Relaxed structures: P-3m1 SnS2(0001) on R-3m GeSb2Te4(0001)

4 cells of SnS2(0001) on 3 of GeSb2Te4(0001), with [2-1-10] along [10-10]; the film is strained by +0.7% and +0.7% in the plane and −0.3% along its normal. The learned potential PET-MAD placed the film on the substrate, for up to three pairs of terminations. DFT then relaxed up to 6 Å on each side of the interface, with the rest of the substrate held and the rest of the film rigid, and the same atoms of each slab alone.

The interface (6 Ge, 32 S, 12 Sb, 16 Sn and 24 Te atoms), relaxed in r2SCAN+rVV10:
90
Lattice="0 7.3783 0 -6.3898 -3.6891 0 0 0 61.44" pbc="T T F"
Te -6.388 -1.229 6.519
Te -2.128 -1.229 6.519
Te -4.258 2.46 6.519
Sb -6.384 1.232 8.219
Sb -2.124 1.232 8.219
Sb -4.254 4.921 8.219
Te -6.388 -3.687 10.229
Te -4.258 0.002 10.229
Te -2.129 3.691 10.229
Ge -2.13 -1.23 11.885
Ge -4.26 2.459 11.885
Ge 0 2.459 11.885
Te -4.26 -2.459 13.574
Te -2.13 1.23 13.574
Te 0 4.919 13.574
Sb -4.26 0 15.583
Sb 0 0 15.583
Sb -2.13 3.689 15.583
Te -2.13 -1.23 17.282
Te -4.26 2.459 17.282
Te 0 2.459 17.282
Te -4.26 -2.459 20.238
Te -2.13 1.23 20.238
Te 0 4.919 20.238
Sb -4.26 0 21.938
Sb 0 0 21.938
Sb -2.13 3.689 21.938
Te -2.13 -1.23 23.946
Te -4.26 2.459 23.946
Te 0 2.459 23.946
Ge -4.26 -2.459 25.635
Ge -2.13 1.23 25.635
Ge 0 4.919 25.635
Te -4.245 0.01 27.293
Te -2.144 3.699 27.293
Te 0 7.364 27.294
Sb -6.389 -1.227 29.296
Sb -2.129 -1.229 29.307
Sb -4.26 2.462 29.313
Te -4.296 -2.438 30.994
Te -2.094 1.254 30.99
Te -0.001 4.882 30.995
S -6.337 -1.183 34.33
S -6.331 2.533 34.346
S -3.119 4.335 34.347
S -3.167 0.652 34.351
Sn -4.208 -1.189 35.804
Sn -1.015 0.665 35.803
Sn -4.206 2.506 35.818
Sn -1.006 4.352 35.802
S -5.269 -3.022 37.26
S -2.076 -1.185 37.253
S -5.282 0.658 37.26
S -2.071 2.497 37.259
S -6.334 -1.184 40.258
S -3.139 0.661 40.258
S -6.334 2.505 40.258
S -3.139 4.35 40.258
Sn -4.206 -1.184 41.713
Sn -1.011 0.661 41.713
Sn -4.206 2.505 41.713
Sn -1.011 4.35 41.713
S -5.271 -3.028 43.168
S -2.076 -1.184 43.168
S -5.271 0.661 43.168
S -2.076 2.506 43.168
S -6.334 -1.184 46.169
S -3.139 0.661 46.169
S -6.334 2.505 46.169
S -3.139 4.35 46.169
Sn -4.206 -1.184 47.624
Sn -1.011 0.661 47.624
Sn -4.206 2.505 47.624
Sn -1.011 4.35 47.624
S -5.271 -3.028 49.079
S -2.076 -1.184 49.079
S -5.271 0.661 49.079
S -2.076 2.506 49.079
S -6.336 -1.181 52.071
S -3.141 0.664 52.071
S -6.336 2.508 52.071
S -3.141 4.353 52.071
Sn -4.205 -1.181 53.526
Sn -1.01 0.664 53.526
Sn -4.205 2.508 53.526
Sn -1.01 4.353 53.526
S -5.271 -3.026 54.98
S -2.076 -1.181 54.98
S -5.271 0.663 54.98
S -2.076 2.508 54.98

The strained slab of P-3m1 SnS2(0001) alone (32 S and 16 Sn atoms), relaxed in r2SCAN+rVV10:
48
Lattice="0 7.3783 0 -6.3898 -3.6891 0 0 0 34.56" pbc="T T F"
S -6.334 -1.182 6.971
S -3.138 0.663 6.97
S -6.333 2.508 6.971
S -3.138 4.352 6.97
Sn -4.202 -1.182 8.425
Sn -1.006 0.662 8.426
Sn -4.201 2.508 8.425
Sn -1.008 4.351 8.426
S -5.267 -3.028 9.881
S -2.073 -1.185 9.881
S -5.267 0.662 9.88
S -2.072 2.506 9.88
S -6.334 -1.188 12.868
S -3.139 0.656 12.868
S -6.334 2.501 12.868
S -3.139 4.346 12.868
Sn -4.206 -1.188 14.324
Sn -1.011 0.656 14.324
Sn -4.206 2.501 14.324
Sn -1.011 4.346 14.324
S -5.272 -3.033 15.778
S -2.077 -1.188 15.778
S -5.272 0.657 15.778
S -2.077 2.501 15.778
S -6.334 -1.188 18.779
S -3.139 0.656 18.779
S -6.334 2.501 18.779
S -3.139 4.346 18.779
Sn -4.206 -1.188 20.235
Sn -1.011 0.656 20.235
Sn -4.206 2.501 20.235
Sn -1.011 4.346 20.235
S -5.272 -3.033 21.689
S -2.077 -1.188 21.689
S -5.272 0.657 21.689
S -2.077 2.501 21.689
S -6.336 -1.185 24.681
S -3.141 0.659 24.681
S -6.336 2.504 24.681
S -3.141 4.348 24.681
Sn -4.205 -1.185 26.136
Sn -1.01 0.659 26.136
Sn -4.205 2.504 26.136
Sn -1.01 4.348 26.136
S -5.271 -3.03 27.59
S -2.076 -1.186 27.59
S -5.271 0.659 27.59
S -2.076 2.503 27.59
